Relaxed structures from a DFT study of interstitial H near the interface of Al2O3 on Al0.25Ga0.75N(0001)

They can include metastable forms and reference structures, such as a clean host or a free molecule. Learned potentials proposed many of the starting structures, and made any amorphous part.

A periodic cell (Al142Ga112H9N150O158, charge -1), relaxed in HSE06:
571
Lattice="11.037 11.47 0 -11.92 11.47 0 -0.3357 -0.4538 23.5157" pbc="T T T"
N -8.43 12.344 0.017
N 2.532 3.984 0.121
N -0.52 4.796 0.092
N -3.627 5.504 0.074
N 0.817 10.12 0.124
N 3.067 12.377 0.05
N -6.34 14.635 0.053
N 5.15 14.664 0.08
N 2.088 15.49 0.149
N -0.967 16.268 0.132
N -4.073 16.955 0.087
N 0.352 21.557 0.063
N 0.355 1.678 0.202
N 4.715 6.275 0.219
N -4.545 8.6 0.178
N 6.923 8.584 0.202
N -0.074 13.165 0.222
N -3.184 13.861 0.159
N 8.285 13.871 0.163
N 4.273 17.772 0.217
N 1.741 7.082 0.283
N -1.415 7.851 0.303
N -7.53 9.328 0.256
N 3.949 9.328 0.26
N -2.346 10.922 0.323
N 9.105 10.915 0.33
N -5.379 11.629 0.317
N 6.094 11.637 0.331
N 1.292 18.558 0.294
N -1.882 19.31 0.341
Ga -0.998 3.013 0.742
Al -6.748 12.918 0.729
Al 4.744 12.943 0.747
Ga -9.739 13.639 0.724
Ga 1.754 13.662 0.739
Ga -4.568 15.178 0.691
Ga 6.918 15.198 0.697
Ga 1.224 5.253 0.789
Ga -1.891 6.007 0.787
Ga -4.932 6.771 0.777
Al 3.493 7.571 0.847
Ga -8.918 10.618 0.757
Ga 2.592 10.641 0.778
Ga -0.514 11.358 0.833
Ga -1.437 14.478 0.76
Ga -7.601 15.923 0.769
Ga 3.886 15.944 0.781
Ga 0.778 16.734 0.823
Ga -2.35 17.468 0.821
Ga -5.381 18.227 0.788
Ga -0.974 22.808 0.802
Ga 0.37 8.361 0.855
Ga -2.795 9.091 0.883
Ga 8.662 9.09 0.908
Al -5.809 9.833 0.856
Al 5.665 9.834 0.86
Al -3.629 12.181 0.875
Al 7.842 12.191 0.886
Al 3.045 19.048 0.855
Ga -0.091 19.824 0.859
N -0.963 2.974 2.701
N 4.312 4.486 2.731
N -4.955 6.805 2.735
N 6.52 6.797 2.746
N 3.399 7.561 2.738
N -5.821 9.892 2.744
N -8.933 10.668 2.721
N 2.559 10.677 2.74
N 10.943 11.372 2.75
N -6.754 12.86 2.675
N 4.735 12.872 2.692
N -9.771 13.636 2.702
N 1.713 13.649 2.717
N -1.407 14.445 2.715
N -4.526 15.193 2.693
N 6.961 15.204 2.699
N 3.874 15.97 2.742
N 2.954 19.035 2.742
N 1.239 5.303 2.75
N -1.862 6.02 2.751
N 0.395 8.312 2.797
N -2.751 9.092 2.805
N 8.721 9.092 2.826
N 5.66 9.894 2.752
N -0.532 11.381 2.77
N -3.68 12.151 2.756
N 7.8 12.157 2.766
N 0.793 16.78 2.774
N -2.313 17.485 2.776
N -0.053 19.781 2.801
Ga 2.544 3.975 3.34
Ga -7.613 9.371 3.346
Ga 3.87 9.367 3.349
Al -5.42 11.653 3.333
Al 6.062 11.655 3.343
Al -8.483 12.4 3.336
Al 3.005 12.41 3.345
Ga -6.287 14.661 3.32
Ga 5.201 14.673 3.324
Ga 0.36 1.7 3.351
Ga -0.529 4.751 3.371
Ga -3.641 5.511 3.351
Ga 4.749 6.28 3.351
Al 1.682 7.044 3.369
Ga -1.408 7.809 3.374
Ga -4.523 8.583 3.396
Ga 6.948 8.579 3.408
Ga 0.813 10.121 3.396
Ga -2.317 10.89 3.39
Ga 9.16 10.892 3.395
Ga -0.075 13.178 3.362
Ga -3.188 13.945 3.351
Ga 8.296 13.95 3.353
Ga 2.108 15.455 3.352
Ga -0.974 16.221 3.387
Ga -4.094 16.971 3.361
Ga 4.313 17.762 3.354
Al 1.237 18.522 3.382
Ga -1.856 19.279 3.387
Ga 0.361 21.59 3.398
N -5.404 11.653 5.236
N 6.08 11.651 5.245
N 0.309 1.725 5.312
N -2.696 2.479 5.315
N 2.54 3.977 5.294
N -0.553 4.709 5.333
N -3.667 5.551 5.307
N -6.684 6.323 5.313
N 4.791 6.313 5.311
N 1.664 7.036 5.269
N -1.446 7.841 5.326
N -4.493 8.568 5.348
N -7.643 9.393 5.299
N 3.84 9.389 5.301
N -10.658 10.132 5.346
N 0.826 10.133 5.343
N -2.31 10.843 5.342
N 9.17 10.843 5.35
N -8.521 12.37 5.255
N 2.965 12.375 5.261
N -0.13 13.201 5.318
N -3.142 13.95 5.311
N -6.281 14.685 5.281
N 5.204 14.691 5.285
N 2.102 15.456 5.304
N -0.995 16.183 5.346
N -4.113 17.015 5.316
N 1.221 18.513 5.28
N -1.888 19.312 5.339
N 6.985 8.563 5.361
Ga 2.092 2.197 5.946
Al -0.975 2.963 5.945
Ga -4.062 3.741 5.914
Ga 4.313 4.507 5.891
Ga 1.22 5.255 5.943
Ga -1.873 6.028 5.914
Al -4.947 6.812 5.904
Al 6.525 6.807 5.91
Ga -8.051 7.589 5.915
Ga 3.428 7.584 5.91
Ga 0.346 8.33 5.924
Al -2.747 9.089 5.92
Al 8.731 9.089 5.931
Ga -5.849 9.873 5.908
Ga 5.63 9.872 5.916
Al -8.932 10.637 5.925
Al 2.553 10.637 5.919
Ga -3.64 12.155 5.917
Ga 7.843 12.155 5.927
Ga -6.75 12.901 5.899
Ga 4.737 12.905 5.901
Ga 1.657 13.671 5.942
Al -1.422 14.435 5.943
Ga -4.512 15.204 5.916
Ga 3.88 15.984 5.891
Ga -2.321 17.5 5.922
Ga -0.098 19.803 5.939
Ga -0.093 -0.075 5.964
Ga -0.533 11.395 5.952
Ga 0.779 16.73 5.951
N 4.261 4.499 7.834
N -4.944 6.814 7.792
N 6.527 6.81 7.799
N -2.733 9.105 7.813
N 8.749 9.104 7.828
N -8.918 10.615 7.826
N 2.57 10.615 7.819
N 3.829 15.975 7.832
N -0.062 -0.044 7.922
N 2.052 2.236 7.926
N -0.98 2.911 7.858
N -4.04 3.708 7.867
N 1.247 5.231 7.915
N -1.861 6.012 7.855
N -8.048 7.63 7.868
N 3.431 7.628 7.862
N 0.344 8.321 7.871
N -5.898 9.884 7.856
N 5.583 9.882 7.865
N -0.503 11.431 7.908
N -3.645 12.185 7.874
N 7.84 12.182 7.889
N -6.769 12.92 7.852
N 4.72 12.922 7.853
N 1.618 13.71 7.917
N -1.43 14.388 7.851
N -4.492 15.175 7.869
N 0.807 16.705 7.928
N -2.308 17.488 7.864
N -0.097 19.791 7.888
Ga -6.718 6.309 8.411
Ga 4.75 6.301 8.415
Ga -4.523 8.626 8.432
Ga 6.957 8.621 8.436
Ga -6.303 14.709 8.441
Ga 5.187 14.713 8.436
Al 0.326 1.696 8.549
Al -2.729 2.458 8.459
Al 2.561 3.98 8.488
Ga -0.568 4.725 8.509
Ga -3.637 5.53 8.466
Ga 1.676 7.056 8.492
Ga -1.428 7.797 8.485
Al -7.626 9.387 8.466
Al 3.853 9.381 8.467
Ga -10.674 10.101 8.536
Ga 0.808 10.102 8.512
Ga -2.293 10.893 8.476
Ga 9.191 10.891 8.501
Ga -5.426 11.669 8.498
Ga 6.056 11.667 8.508
Ga -8.533 12.401 8.515
Ga 2.954 12.401 8.501
Al -0.114 13.177 8.521
Al -3.178 13.927 8.454
Al 2.131 15.451 8.476
Ga -1.017 16.198 8.502
Ga -4.085 16.996 8.465
Ga 1.236 18.531 8.508
Ga -1.867 19.269 8.504
N -2.702 2.48 10.341
N -6.706 6.291 10.329
N 4.759 6.28 10.336
N -3.15 13.95 10.337
N 2.634 3.998 10.401
N -3.669 5.544 10.412
N -1.433 7.765 10.423
N -4.549 8.71 10.366
N 6.933 8.698 10.37
N -7.631 9.425 10.362
N 3.846 9.415 10.367
N -2.276 10.894 10.416
N 9.208 10.885 10.448
N -6.329 14.743 10.377
N 5.163 14.748 10.37
N 2.211 15.464 10.387
N -4.115 17.007 10.413
N 0.296 1.685 10.501
N -0.6 4.706 10.477
N 1.69 7.042 10.451
N -10.636 10.048 10.5
N 0.846 10.063 10.47
N -5.467 11.686 10.46
N 6.013 11.678 10.475
N -8.568 12.373 10.486
N 2.923 12.376 10.468
N -0.141 13.185 10.462
N -1.048 16.182 10.472
N 1.251 18.506 10.482
N -1.864 19.234 10.45
Ga -4.074 3.725 10.917
Ga 1.227 5.232 10.93
Ga 6.495 6.865 10.95
Ga -4.527 15.188 10.917
Ga 0.79 16.678 10.892
Al 4.37 4.564 10.993
Ga -4.97 6.876 10.965
Ga -7.982 7.606 10.968
Ga 3.48 7.595 10.977
Ga -2.736 9.115 10.977
Ga 8.739 9.108 10.999
Al -5.892 9.918 10.988
Al 5.587 9.903 10.988
Ga -3.643 12.165 11.045
Ga -6.81 12.987 11.032
Ga 4.676 12.996 11.03
Al -1.469 14.418 11.033
Al 3.947 16.044 10.978
Ga 2.07 2.25 11.086
Al -1.021 2.943 11.053
Ga 0.331 8.264 11.096
Al -8.936 10.607 11.109
Al 2.546 10.616 11.094
Ga -0.507 11.329 11.103
Ga 7.84 12.169 11.052
Ga 1.64 13.714 11.052
Ga -0.108 19.73 11.145
Ga -1.937 6.016 11.172
Ga -11.987 11.288 11.187
Ga -2.39 17.487 11.17
H -3.594 12.185 12.585
H 7.894 12.207 12.591
O 6.586 7.33 12.714
O -4.85 7.366 12.725
O -6.16 9.922 12.726
O 5.321 9.862 12.728
O -4.597 14.827 12.748
O 6.886 14.832 12.748
O 4.308 16.252 12.737
O 0.708 16.458 12.72
O 1.13 5.109 12.756
O 3.836 7.437 12.784
O -7.588 7.487 12.765
O -2.399 8.98 12.8
O 4.285 13.528 12.839
O -7.203 16.203 12.759
O -2.868 20.415 12.819
O -1.082 2.995 12.873
O -8.91 10.776 12.905
O 2.601 10.831 12.889
O -0.256 10.872 12.907
O -7.198 13.471 12.856
O -1.525 14.457 12.858
O 1.865 2.498 12.998
O -2.461 6.098 12.999
O 0.2 7.937 12.965
O 1.421 13.896 12.977
O -2.93 17.575 13.003
O -0.221 19.333 13.041
O -0.702 22.177 12.989
Al -3.28 7.649 13.568
Al -6.24 14.832 13.635
Al 5.25 14.872 13.623
Al -3.783 19.107 13.555
Al -2.73 2.821 13.738
Al 0.48 3.67 13.706
Al 5.297 8.243 13.693
Al -6.144 8.306 13.694
Al -3.171 14.317 13.745
Al 0.056 15.033 13.672
Al 3.958 5.993 13.82
Al -0.854 9.341 13.794
Al -7.334 10.746 13.838
Al 4.158 10.686 13.821
Al 3.555 17.516 13.793
Al 0.388 17.84 13.786
Al 0.791 6.486 13.904
Al -8.623 13.633 13.994
Al 2.88 13.681 13.976
Al -1.368 20.642 13.951
Al 1.138 11.292 14.132
Al -10.36 11.121 14.195
O -0.372 5.276 14.618
O 8.219 12.725 14.624
O -3.224 12.751 14.62
O -0.818 16.823 14.592
O 1.967 17.653 14.638
O 2.421 6.075 14.722
O 6.946 8.539 14.75
Al -2.17 5.666 14.813
O -4.521 8.572 14.754
O 5.059 11.844 14.801
O -6.367 11.859 14.827
O 3.693 15.057 14.83
Al -2.597 17.17 14.79
O 5.109 6.743 14.892
O -6.375 6.792 14.905
O -7.245 9.311 14.863
O 4.194 9.256 14.856
O 0.716 9.759 14.936
O -7.758 14.966 14.867
O -2.504 3.921 15.045
O -2.022 7.533 15.009
O -8.818 12.134 14.983
O 2.61 12.233 14.989
O -0.031 12.337 15.035
O -2.892 15.419 15.049
O -2.336 19.059 14.986
O 0.419 0.75 15.079
O -1.977 10.197 15.066
O 9.441 10.167 15.112
O -5.218 14.366 15.083
O 6.206 14.357 15.088
O 0.277 21.082 15.124
H 0.44 7.376 15.296
Al -1.756 11.925 15.269
Al 9.697 11.885 15.259
O 0.83 3.298 15.421
Al -4.862 12.541 15.435
Al 6.563 12.527 15.438
O 0.417 14.847 15.405
O -4.401 17.306 15.536
O -3.997 5.817 15.579
Al -3.439 9.525 15.813
Al 7.969 9.529 15.845
Al -4.975 7.24 16.005
Al 6.488 7.216 16.001
Al -4.007 4.105 16.193
Al 0.804 8.624 16.218
Al -4.407 15.593 16.186
Al 4.021 12.214 16.344
Al -0.559 16.221 16.328
Al -0.136 4.662 16.363
O -4.155 11.008 16.394
O 7.217 10.985 16.407
Al -7.389 12.204 16.363
Al 1.915 17.828 16.41
Al 2.332 6.246 16.49
Al 0.517 1.875 16.567
Al -7.454 9.025 16.551
Al 3.957 8.995 16.554
Al 0.123 13.411 16.564
Al -7.541 15.288 16.61
Al 3.9 15.346 16.579
O -8.97 8.105 16.727
O -1.205 1.217 16.792
O -1.726 5.632 16.787
O 2.429 8.06 16.756
O -1.594 12.743 16.799
O -2.176 17.16 16.829
O 0.293 17.636 16.846
Al 0.518 20.551 16.78
Al -1.908 7.411 16.928
Al -2.296 18.938 16.905
O -3.522 8.195 17.003
O -5.743 12.78 17.041
O 5.659 12.777 17.023
O -3.959 19.622 16.976
O 0.793 5.898 17.118
O 3.362 13.757 17.121
O -6.183 7.938 17.22
O 5.263 7.905 17.207
O -0.656 8.715 17.217
O 3.874 10.638 17.249
O -8.091 13.696 17.158
O -5.961 15.842 17.245
O 5.473 15.866 17.244
O 3.333 5.072 17.335
O -7.511 10.648 17.308
O 2.825 16.603 17.288
O -1.146 20.241 17.317
O -0.257 3.323 17.565
O -0.645 14.891 17.553
O -3.009 3.662 17.672
O -3.414 15.161 17.671
Al -4.719 11.733 17.924
Al 6.625 11.708 17.946
Al -1.91 2.324 17.961
O -10.446 12.757 18.012
O 1.082 12.838 18.019
Al -2.293 13.85 17.962
O -9.936 9.785 18.361
Al -2.397 5.19 18.563
O 7.982 12.518 18.646
Al -2.833 16.704 18.567
O -3.405 12.554 18.661
O -1.781 7 18.805
Al -8.623 13.677 18.846
Al 2.835 13.754 18.808
Al 5.1 7.517 18.942
Al -6.41 7.59 18.945
Al -1.088 9.261 18.875
O 1.94 9.956 18.851
O -2.203 18.586 18.881
Al -1.694 20.64 19.005
O 5.771 10.646 19.067
O -5.53 10.665 19.076
O -0.559 10.945 19.133
Al -10.437 11.353 19.108
Al -6.006 15.971 19.066
Al 5.441 16.019 19.054
O 2.115 3.541 19.235
O -2.711 9.995 19.188
Al 3.785 10.464 19.175
Al -7.363 10.559 19.221
Al 1.134 11.47 19.198
O 1.667 15.097 19.224
O -1.116 22.352 19.215
Al 0.269 3.285 19.333
Al 2.945 5.179 19.273
O 4.692 5.856 19.338
O -7.738 8.732 19.273
O 8.623 9.989 19.257
Al -0.15 14.84 19.338
Al 2.486 16.714 19.254
O 4.206 17.401 19.308
O 1.732 6.512 19.442
O 3.78 8.566 19.354
O 1.232 18.043 19.353
O -0.975 2.01 19.496
O -0.838 4.769 19.52
O -8.516 11.965 19.477
O -1.346 13.535 19.488
O -7.101 14.614 19.549
O 4.333 14.695 19.547
O -1.27 16.314 19.5
Al 1.495 19.842 19.531
O -3.957 5.091 19.584
Al -0.16 6.523 19.609
Al 1.957 8.326 19.596
Al 9.343 11.812 19.57
Al -2.026 11.852 19.554
O 2.962 12.133 19.565
O -4.374 16.559 19.592
Al -4.295 9.562 19.684
Al 7.011 9.614 19.74
Al -0.631 18.043 19.709
O -4.973 7.998 19.801
O 6.509 7.978 19.823
O 0.12 8.358 19.803
O -0.336 19.892 19.978
O -10.341 11.108 21.018
O 1.079 11.253 21.145
O 0.544 3.463 21.222
O 3.074 4.981 21.195
O -7.476 10.522 21.198
O 3.876 10.503 21.19
O -5.193 13.441 21.246
O 6.258 13.487 21.246
O 0.113 15.008 21.23
O 2.59 16.548 21.191
O -9.431 8.588 21.349
O -2.591 11.985 21.283
O 8.803 11.976 21.302
O -0.645 6.273 21.411
O 1.969 8.567 21.422
O -8.504 13.641 21.434
Al -6.683 14.298 21.439
Al 4.775 14.345 21.434
O 5.346 16.164 21.447
O -2.552 3.757 21.485
Al -3.886 5.041 21.515
O -4.166 9.644 21.462
O 7.172 9.672 21.516
Al -8.736 11.823 21.541
O 2.985 13.733 21.516
O -2.976 15.221 21.492
O -6.111 16.113 21.452
Al -4.325 16.496 21.531
O -1.115 17.749 21.471
O -3.433 6.84 21.601
O 4.817 7.53 21.645
O -6.641 7.565 21.602
O -1.366 9.207 21.626
Al 2.746 11.895 21.567
O -3.912 18.293 21.629
O -1.93 20.65 21.632
Al 0.017 20.976 21.626
Al 2.238 3.516 21.748
Al -0.881 4.454 21.661
Al -4.829 7.987 21.744
Al 0.505 9.61 21.711
Al -1.325 15.929 21.73
Al 6.608 7.972 21.762
Al -3.571 13.488 21.776
Al 7.878 13.505 21.779
Al 1.801 15.058 21.78
Al 4.481 5.782 21.861
Al -7.805 8.916 21.902
Al 3.635 8.895 21.893
Al 4.027 17.296 21.864
Al -1.803 7.455 21.981
Al -2.677 10.383 22.017
Al 8.702 10.372 22.023
Al -2.307 18.916 22.03
H 0.015 1.207 22.698
H -0.399 12.673 22.718
H 1.371 6.668 22.78
H -5.69 11.163 22.808
H 5.782 11.164 22.822
H 0.928 18.123 22.791
